Relaxed structures from a DFT study of these cases:
- Si in place of one Co atom in the top plane of the ferromagnetic Co(0001) surface
- Si in place of one Co atom 1.9 Å below the ferromagnetic Co(0001) surface
- Si in place of one Co atom 4.0 Å below the ferromagnetic Co(0001) surface

They can include metastable forms, forms that only their symmetry keeps from distorting, and reference structures, such as a clean host or a free molecule. Many lattices were held, and may come from another functional. Learned potentials proposed many of the starting structures, and made any amorphous part.

A slab (53 Co and 1 Si atoms, net moment 82.4 μB), relaxed in rev-vdW-DF2 with the first 18 atoms held:
54
Lattice="7.4199 0 0 -3.7099 6.4258 0 0 0 23.5" pbc="T T F"
Co 0 1.428 5.5
Co 2.473 1.428 5.5
Co 4.947 1.428 5.5
Co -1.237 3.57 5.5
Co 1.237 3.57 5.5
Co 3.71 3.57 5.5
Co -2.473 5.712 5.5
Co 0 5.712 5.5
Co 2.473 5.712 5.5
Co 1.237 0.714 7.497
Co 3.71 0.714 7.497
Co 6.183 0.714 7.497
Co 0 2.856 7.497
Co 2.473 2.856 7.497
Co 4.947 2.856 7.497
Co -1.237 4.998 7.497
Co 1.237 4.998 7.497
Co 3.71 4.998 7.497
Co -0.001 1.428 9.515
Co 2.473 1.426 9.512
Co 4.947 1.428 9.515
Co -1.237 3.57 9.515
Co 1.234 3.571 9.512
Co 3.712 3.571 9.512
Co -2.473 5.712 9.514
Co -0.001 5.712 9.515
Co 2.473 5.713 9.515
Co 1.232 0.716 11.495
Co 3.714 0.716 11.495
Co 6.183 0.714 11.499
Co -0.001 2.851 11.495
Co 2.473 2.856 11.483
Co 4.947 2.851 11.495
Co -1.237 4.998 11.488
Co 1.24 5.001 11.495
Co 3.706 5.001 11.495
Co -0.001 1.428 13.528
Co 2.473 1.434 13.5
Co 4.946 1.428 13.528
Co -1.237 3.569 13.482
Co 1.241 3.567 13.501
Co 3.705 3.567 13.5
Co -2.475 5.713 13.482
Co 0.001 5.713 13.482
Co 2.473 5.712 13.528
Co 2.473 2.856 15.443
Co 1.232 0.719 15.46
Co 3.714 0.719 15.46
Co 6.183 0.714 15.476
Co 0.002 2.85 15.46
Co 4.944 2.85 15.46
Si -1.237 4.998 15.514
Co 1.242 4.999 15.46
Co 3.703 4.999 15.46

A slab (53 Co and 1 Si atoms, net moment 82.6 μB), relaxed in rev-vdW-DF2 with the first 18 atoms held:
54
Lattice="7.4199 0 0 -3.7099 6.4258 0 0 0 23.5" pbc="T T F"
Co 0 1.428 5.5
Co 2.473 1.428 5.5
Co 4.947 1.428 5.5
Co -1.237 3.57 5.5
Co 1.237 3.57 5.5
Co 3.71 3.57 5.5
Co -2.473 5.712 5.5
Co 0 5.712 5.5
Co 2.473 5.712 5.5
Co 1.237 0.714 7.497
Co 3.71 0.714 7.497
Co 6.183 0.714 7.497
Co 0 2.856 7.497
Co 2.473 2.856 7.497
Co 4.947 2.856 7.497
Co -1.237 4.998 7.497
Co 1.237 4.998 7.497
Co 3.71 4.998 7.497
Co 0 1.428 9.511
Co 2.473 1.426 9.514
Co 4.947 1.426 9.514
Co -1.234 3.571 9.514
Co 1.234 3.571 9.514
Co 3.71 3.57 9.516
Co -2.472 5.713 9.514
Co 0 5.712 9.513
Co 2.472 5.713 9.514
Co 1.238 0.714 11.486
Co 3.71 0.713 11.49
Co 6.182 0.714 11.486
Co 0 2.858 11.486
Co 2.475 2.857 11.49
Co 4.945 2.857 11.49
Co -1.235 4.999 11.49
Co 1.235 4.999 11.49
Co 3.71 4.996 11.489
Si 0 1.428 13.483
Co 2.491 1.432 13.514
Co 4.929 1.432 13.514
Co -1.248 3.584 13.514
Co 1.248 3.584 13.514
Co 3.71 3.571 13.517
Co -2.467 5.695 13.515
Co 0 5.712 13.515
Co 2.468 5.695 13.515
Co 1.237 0.714 15.462
Co 3.71 0.71 15.469
Co 6.183 0.714 15.462
Co 0 2.857 15.462
Co 2.477 2.858 15.457
Co 4.943 2.858 15.457
Co -1.233 5.001 15.47
Co 1.233 5.001 15.47
Co 3.71 4.995 15.457

A slab (53 Co and 1 Si atoms, net moment 82.5 μB), relaxed in rev-vdW-DF2 with the first 18 atoms held:
54
Lattice="7.4199 0 0 -3.7099 6.4258 0 0 0 23.5" pbc="T T F"
Co 0 1.428 5.5
Co 2.473 1.428 5.5
Co 4.947 1.428 5.5
Co -1.237 3.57 5.5
Co 1.237 3.57 5.5
Co 3.71 3.57 5.5
Co -2.473 5.712 5.5
Co 0 5.712 5.5
Co 2.473 5.712 5.5
Co 1.237 0.714 7.497
Co 3.71 0.714 7.497
Co 6.183 0.714 7.497
Co 0 2.856 7.497
Co 2.473 2.856 7.497
Co 4.947 2.856 7.497
Co -1.237 4.998 7.497
Co 1.237 4.998 7.497
Co 3.71 4.998 7.497
Co -0.001 1.427 9.514
Co 2.473 1.433 9.509
Co 4.948 1.427 9.514
Co -1.237 3.567 9.494
Co 1.241 3.567 9.51
Co 3.706 3.567 9.509
Co -2.475 5.713 9.494
Co 0.002 5.713 9.494
Co 2.473 5.713 9.514
Co 1.234 0.728 11.492
Co 3.713 0.728 11.492
Co 6.183 0.714 11.491
Co 0.011 2.846 11.492
Co 4.936 2.847 11.492
Co 2.473 2.856 11.487
Si -1.237 4.998 11.489
Co 1.25 4.993 11.492
Co 3.697 4.993 11.492
Co -0.003 1.427 13.515
Co 2.473 1.432 13.519
Co 4.949 1.426 13.515
Co -1.237 3.567 13.524
Co 1.24 3.568 13.519
Co 3.706 3.568 13.519
Co -2.476 5.713 13.524
Co 0.002 5.713 13.524
Co 2.473 5.715 13.515
Co 1.234 0.713 15.457
Co 3.712 0.713 15.457
Co 6.183 0.714 15.464
Co -0.003 2.855 15.457
Co 2.473 2.856 15.459
Co 4.949 2.854 15.457
Co -1.237 4.998 15.465
Co 1.237 5 15.457
Co 3.71 5.001 15.457
